Relaxed surfaces of Cs2PdHgF6 (Fm-3m)

Miller indices refer to the conventional cell with roughly a = 8.9 Å. A slab's termination, or an adsorbate's site, needn't be the most stable one. Unless it was free, the lattice is the bulk crystal's, which may come from another functional.

A (210) slab (12 Cs, 36 F, 6 Hg and 6 Pd atoms), relaxed in r2SCAN with the first 24 atoms held:
60
Lattice="8.9775 0 0 4.4887 9.9944 0 0 0 28.4657" pbc="T T F"
F 8.977 1.941 12.201
Cs 6.733 6.992 12.228
Cs 11.222 6.992 12.228
F 4.489 2.048 12.255
F 2.312 3.989 13.23
Pd 4.489 3.989 13.23
F 6.666 3.989 13.23
Hg 8.977 3.989 13.23
F 4.489 9.017 13.17
F 8.977 8.956 13.29
Cs 2.244 0.987 14.233
Cs 6.733 0.987 14.233
F 4.489 5.93 14.206
F 8.977 6.038 14.26
F 4.489 3.011 15.175
Hg 4.489 7.978 15.235
F 6.8 7.978 15.235
Pd 8.977 7.978 15.235
F 11.155 7.978 15.235
F 8.977 2.951 15.295
Cs 2.244 4.976 16.238
Cs 6.733 4.976 16.238
F 8.977 9.919 16.211
F 8.977 0.032 16.265
F 4.627 3.846 8.265
Cs 11.213 8.821 8.366
F 9.038 4.016 8.749
Hg 4.597 5.671 9.056
F 10.994 5.918 9.338
F 4.668 0.66 9.407
F 8.932 0.54 9.497
Pd 9.03 5.796 9.505
F 7.074 5.685 9.664
F 4.489 7.534 9.784
Cs 2.302 2.628 9.928
Cs 6.775 2.739 10.153
F 9.048 7.641 10.297
F 11.458 9.747 11.266
Pd 4.493 9.765 11.286
Hg 8.934 9.862 11.316
F 4.469 4.936 11.359
F 6.503 9.843 11.357
Hg 4.533 2.105 17.15
F 6.964 2.124 17.109
F 8.998 7.032 17.107
F 2.009 2.221 17.2
Pd 8.973 2.203 17.18
F 4.418 4.326 18.169
Cs 6.691 9.228 18.313
Cs 11.164 9.34 18.538
F 8.977 4.433 18.681
F 6.393 6.282 18.802
F 9.023 1.433 18.968
Pd 4.436 6.171 18.961
F 4.309 1.313 19.059
F 11.45 6.049 19.127
Hg 8.869 6.296 19.41
F 4.428 7.951 19.717
Cs 2.253 3.146 20.1
F 8.84 8.121 20.201

A (210) slab (12 Cs, 36 F, 6 Hg and 6 Pd atoms), relaxed in r2SCAN with the first 24 atoms held:
60
Lattice="8.9775 0 0 4.4887 9.9944 0 0 0 28.4117" pbc="T T F"
Cs 2.244 0.944 12.201
Cs 6.733 0.944 12.201
F 8.977 5.887 12.174
F 4.489 5.995 12.228
F 8.977 2.969 13.143
Pd 4.489 7.936 13.203
F 6.666 7.936 13.203
Hg 8.977 7.936 13.203
F 11.289 7.936 13.203
F 4.489 2.908 13.263
Cs 2.244 4.933 14.206
Cs 6.733 4.933 14.206
F 4.489 9.877 14.179
F 8.977 9.984 14.233
F 4.489 6.958 15.148
F 2.312 1.93 15.208
Pd 4.489 1.93 15.208
F 6.666 1.93 15.208
Hg 8.977 1.93 15.208
F 8.977 6.897 15.268
F 4.489 3.871 16.184
F 8.977 3.979 16.238
Cs 6.733 8.922 16.211
Cs 11.222 8.922 16.211
Hg 4.665 9.776 7.921
Cs 6.907 2.957 8.432
F 8.975 8.2 8.437
F 6.446 0.027 9.145
F 4.756 4.863 9.294
Pd 8.993 9.937 9.276
F 7.06 9.919 9.352
F 8.921 4.881 9.65
Cs 11.332 6.97 9.995
F 4.564 1.75 10.111
Cs 6.667 7.038 10.135
F 8.938 2.255 10.501
Hg 4.44 3.915 11.199
F 9.064 8.971 11.209
F 6.799 3.933 11.343
F 2.16 4.016 11.409
Pd 8.972 3.994 11.368
F 4.475 8.833 11.355
F 6.817 5.85 17.003
Pd 8.983 5.872 17.044
F 4.502 1.033 17.057
F 11.156 5.933 17.068
F 8.891 0.895 17.202
Hg 4.537 5.951 17.213
F 9.017 7.611 17.911
Cs 2.31 2.828 18.277
F 4.414 8.116 18.301
Cs 6.623 2.896 18.416
F 9.034 4.985 18.762
F 4.221 5.003 19.117
Pd 4.474 9.923 19.135
F 6.406 9.941 19.059
F 11.509 9.839 19.267
F 8.981 1.666 19.975
Cs 11.049 6.909 19.98
Hg 4.313 0.09 20.49

A (111) slab (8 Cs, 24 F, 4 Hg and 4 Pd atoms), relaxed in r2SCAN with the first 18 atoms held:
40
Lattice="6.348 0 0 0 10.9562 0 0 0 26.7278" pbc="T T F"
F 1.54 2.708 12.032
F 4.809 2.708 12.032
F 0 5.371 12.036
F 1.634 8.186 12.032
F 4.714 8.186 12.032
F 3.174 10.849 12.036
Cs 3.174 5.42 12.07
Cs 0 10.898 12.07
Hg 3.174 1.761 13.364
Hg 0 7.239 13.364
F 1.54 0.814 14.696
F 4.809 0.814 14.696
Cs 0 3.581 14.657
F 3.174 3.63 14.692
F 1.634 6.292 14.696
F 4.714 6.292 14.696
F 0 9.108 14.692
Cs 3.174 9.059 14.657
Hg 3.174 5.308 7.865
Cs 0 7.261 9.322
Cs 3.174 1.702 9.433
F 3.174 7.227 9.737
F 0 2.073 9.812
F 1.467 4.469 9.75
F 4.881 4.469 9.75
F 1.781 9.795 9.803
F 4.567 9.795 9.803
Pd 0 3.664 10.889
Pd 3.174 8.975 10.887
Pd 0 0.026 15.84
Pd 3.174 5.336 15.839
F 3.174 6.928 16.915
F 1.393 10.162 16.925
F 4.955 10.162 16.925
F 0 1.774 16.991
F 1.707 4.531 16.977
F 4.641 4.531 16.977
Cs 0 7.299 17.295
Cs 3.174 1.739 17.406
Hg 0 3.693 18.862

A (311) slab (16 Cs, 48 F, 8 Hg and 8 Pd atoms), relaxed in r2SCAN with the first 30 atoms held:
80
Lattice="10.9562 0 0 -3.6 12.1398 0 0 0 27.202" pbc="T T F"
F 6.386 0.354 11.592
F 5.508 3.302 11.59
F 4.586 6.424 11.592
F 3.708 9.371 11.59
Pd 7.278 2.229 12.248
Pd 5.478 8.299 12.248
Cs 3.62 1.126 12.925
F 9.049 1.156 12.906
F 8.17 4.103 12.904
Cs 1.82 7.196 12.925
F 7.249 7.226 12.906
F 6.37 10.173 12.904
F 2.692 4.153 12.985
F 0.892 10.223 12.985
Hg 10.917 0.024 13.601
Hg 9.117 6.094 13.601
F 6.386 1.964 14.217
F 4.586 8.034 14.217
F 0.908 2.014 14.298
F 0.03 4.961 14.296
Cs 5.459 4.991 14.277
F -0.892 8.084 14.298
F -1.77 11.031 14.296
Cs 3.659 11.061 14.277
Pd 1.8 3.888 14.954
Pd 0 9.958 14.954
F 3.571 2.816 15.612
F 2.692 5.763 15.61
F 1.77 8.886 15.612
F 0.892 11.833 15.61
Hg 9.141 2.802 7.53
F 0.216 1.541 8.999
Cs 5.546 1.703 8.959
F -0.791 4.973 9
F -1.584 7.542 9.016
Cs 3.737 7.772 8.975
F -2.633 11.1 9.021
F 4.516 4.704 9.074
F 2.701 10.758 9.082
Pd 1.781 0.592 9.608
Pd -0.005 6.627 9.605
Cs 7.297 5.55 10.13
Cs 5.496 11.594 10.135
F 2.667 2.278 10.171
F 1.659 5.703 10.179
F 0.858 8.328 10.172
F -0.166 11.783 10.182
F 8.072 2.461 10.329
F 6.246 8.523 10.319
Hg 3.559 4.416 10.945
Hg 1.742 10.483 10.949
Cs -0.146 3.298 11.446
Cs -1.972 9.355 11.372
F 0.938 0.331 11.566
F -0.853 6.363 11.572
F 8.14 5.786 15.636
F 6.331 11.893 15.63
Cs 9.224 2.82 15.755
Cs 7.451 8.902 15.83
Hg 5.519 1.701 16.257
Hg 3.736 7.774 16.253
F 1.006 3.656 16.873
F -0.768 9.734 16.883
F 7.419 0.414 17.023
F 6.411 3.839 17.03
F 5.644 6.474 17.02
F 4.621 9.929 17.03
Cs 1.782 0.568 17.072
Cs -0.017 6.663 17.067
Pd 7.297 5.525 17.594
Pd 5.484 11.631 17.597
F 4.562 1.413 18.128
F 2.778 7.498 18.12
F 9.87 1.145 18.201
Cs 3.532 4.415 18.244
F 8.862 4.576 18.203
F 8.111 7.157 18.181
Cs 1.741 10.486 18.228
F 7.063 10.715 18.186
Hg -0.061 3.315 19.672

A (110) slab (8 Cs, 24 F, 4 Hg and 4 Pd atoms), relaxed in r2SCAN with the first 16 atoms held:
40
Lattice="6.348 0 0 0 8.9297 0 0 0 29.0761" pbc="T T F"
Hg 3.174 0 12.999
Cs 0 2.232 12.999
F 3.174 2.293 12.999
Pd 3.174 4.465 12.999
F 3.174 6.637 12.999
Cs 0 6.697 12.999
F 1.634 4.465 14.538
F 4.714 4.465 14.538
F 1.54 0 14.633
F 4.809 0 14.633
Pd 0 0 16.173
F 0 2.172 16.173
Cs 3.174 2.232 16.173
Hg 0 4.465 16.173
Cs 3.174 6.697 16.173
F 0 6.757 16.173
F 4.877 4.465 8.461
F 5.061 0 8.612
F 1.501 0 8.652
Cs 3.311 2.203 9.542
Cs 3.311 6.727 9.542
Hg 0.051 4.465 9.872
Pd 0.09 0 9.959
F 0.151 2.163 10.029
F 0.151 6.766 10.029
F 4.948 0 11.344
F 1.691 4.465 11.311
F 1.521 0 11.389
F 4.713 4.465 11.553
F 1.438 0 17.598
F 4.952 0 17.612
F 1.59 4.465 17.673
F 4.806 4.465 18.048
Cs 0.162 2.173 19.324
F 3.273 2.515 19.294
Pd 3.236 4.465 19.303
F 3.273 6.415 19.294
Cs 0.162 6.757 19.324
F 1.727 4.465 20.527
Hg 3.399 0 20.747
